Relaxed surfaces of ScNiAl2 (Cmcm)

Miller indices refer to the conventional cell with roughly a = 3.9 Å, b = 9.8 Å, c = 6.6 Å. A slab's termination, or an adsorbate's site, needn't be the most stable one. Unless it was free, the lattice is the bulk crystal's, which may come from another functional.

A (010) slab with O added as an adsorbate (16 Al, 8 Ni, 1 O and 8 Sc atoms), relaxed in RPBE with the first 18 atoms held:
33
Lattice="4.0458 6.756 0 -4.0458 6.756 0 0 0 23.2445" pbc="T T F"
Sc 0 1.689 6.42
Sc 0 8.445 6.42
Al -2.023 3.754 7.027
Al 2.023 3.754 7.027
Al -2.023 6.38 7.027
Al 2.023 6.38 7.027
Ni 0 5.067 7.544
Ni 0 11.823 7.544
Ni -2.023 8.445 8.324
Ni 2.023 8.445 8.324
Al 0 0.316 8.997
Al 0 3.062 8.997
Al 0 7.072 8.997
Al 0 9.818 8.997
Sc -2.023 5.067 9.802
Sc 2.023 5.067 9.802
Sc -2.023 8.445 10.943
Sc 2.023 8.445 10.943
Al 0.002 3.701 11.792
Al 0.018 6.421 11.78
Al -0.002 10.457 11.792
Al -0.018 13.177 11.781
Ni 2.023 5.046 12.45
Ni -2.023 5.078 12.354
Ni -0.007 1.682 13.201
Ni 0.008 8.438 13.201
Al -2.022 7.178 13.617
Al 2.024 7.043 13.738
Al -2.022 9.794 13.73
Al 2.024 9.637 13.753
Sc -0.315 4.969 14.478
Sc 0.319 11.724 14.48
O -2.02 4.099 15.198

A (010) slab (16 Al, 8 Ni and 8 Sc atoms), relaxed in RPBE with the first 18 atoms held:
32
Lattice="4.0458 6.756 0 -4.0458 6.756 0 0 0 23.2445" pbc="T T F"
Sc 0 1.689 6.42
Sc 0 8.445 6.42
Al -2.023 3.754 7.027
Al 2.023 3.754 7.027
Al -2.023 6.38 7.027
Al 2.023 6.38 7.027
Ni 0 5.067 7.544
Ni 0 11.823 7.544
Ni -2.023 8.445 8.324
Ni 2.023 8.445 8.324
Al 0 0.316 8.997
Al 0 3.062 8.997
Al 0 7.072 8.997
Al 0 9.818 8.997
Sc -2.023 5.067 9.802
Sc 2.023 5.067 9.802
Sc -2.023 8.445 10.943
Sc 2.023 8.445 10.943
Al -0.001 3.693 11.747
Al 0 6.44 11.747
Al 0 10.449 11.746
Al 0 13.195 11.747
Ni -2.023 5.066 12.418
Ni 2.023 5.066 12.42
Ni 0 1.688 13.206
Ni 0 8.444 13.206
Al -2.023 7.129 13.723
Al 2.023 7.13 13.722
Al -2.023 9.758 13.725
Al 2.023 9.759 13.725
Sc -0.002 5.065 14.326
Sc 0.001 11.821 14.326
